Relaxed structures from a DFT study of the reaction Al(CH3)3* → Al(CH3)2* + CH3* on Rh(111) precovered with 6.0 Cl per nm²

They can include metastable forms and reference structures, such as a clean host or a free molecule. Learned potentials proposed many of the starting structures, and made any amorphous part.

A slab (Cl6Rh64), relaxed in rev-vdW-DF2 with the first 32 atoms held:
70
Lattice="10.7803 0 0 -5.3901 9.336 0 0 0 25" pbc="T T F"
Rh 0 1.556 6
Rh 2.695 1.556 6
Rh 5.39 1.556 6
Rh 8.085 1.556 6
Rh -1.347 3.89 6
Rh 1.347 3.89 6
Rh 4.043 3.89 6
Rh 6.738 3.89 6
Rh -2.695 6.224 6
Rh 0 6.224 6
Rh 2.695 6.224 6
Rh 5.39 6.224 6
Rh -4.043 8.558 6
Rh -1.348 8.558 6
Rh 1.348 8.558 6
Rh 4.043 8.558 6
Rh 1.347 0.778 8.2
Rh 4.043 0.778 8.2
Rh 6.738 0.778 8.2
Rh 9.433 0.778 8.2
Rh 0 3.112 8.2
Rh 2.695 3.112 8.2
Rh 5.39 3.112 8.2
Rh 8.085 3.112 8.2
Rh -1.347 5.446 8.2
Rh 1.347 5.446 8.2
Rh 4.043 5.446 8.2
Rh 6.738 5.446 8.2
Rh -2.695 7.78 8.2
Rh 0 7.78 8.2
Rh 2.695 7.78 8.2
Rh 5.39 7.78 8.2
Rh 2.694 4.669 10.342
Rh 2.687 0.012 10.358
Rh 5.377 -0.001 10.385
Rh 8.081 0.001 10.36
Rh -1.349 2.346 10.388
Rh 1.345 2.329 10.418
Rh 4.047 2.342 10.36
Rh 6.747 2.331 10.417
Rh -2.699 4.676 10.383
Rh 0.002 4.66 10.362
Rh 5.384 4.663 10.359
Rh -1.348 7.003 10.355
Rh 1.34 6.995 10.394
Rh 4.043 7.008 10.419
Rh 6.733 7.003 10.359
Rh -5.386 9.335 10.377
Rh 1.363 3.882 12.543
Rh 4.026 3.905 12.517
Rh -2.707 6.229 12.503
Rh 1.331 8.548 12.523
Rh -4.063 8.581 12.535
Rh -1.322 8.556 12.53
Rh 5.405 1.549 12.57
Rh 0.025 1.567 12.558
Rh 2.707 1.577 12.564
Rh 8.054 1.572 12.56
Rh -1.335 3.888 12.555
Rh 6.725 3.881 12.564
Rh 0.003 6.223 12.556
Rh 5.375 6.218 12.563
Rh 2.685 6.251 12.561
Rh 4.031 8.534 12.557
Cl 9.422 0.778 14.41
Cl -2.761 7.929 14.403
Cl 4.113 1.66 14.546
Cl 2.567 4.821 14.462
Cl 6.102 5.036 14.538
Cl -0.861 5.099 14.531
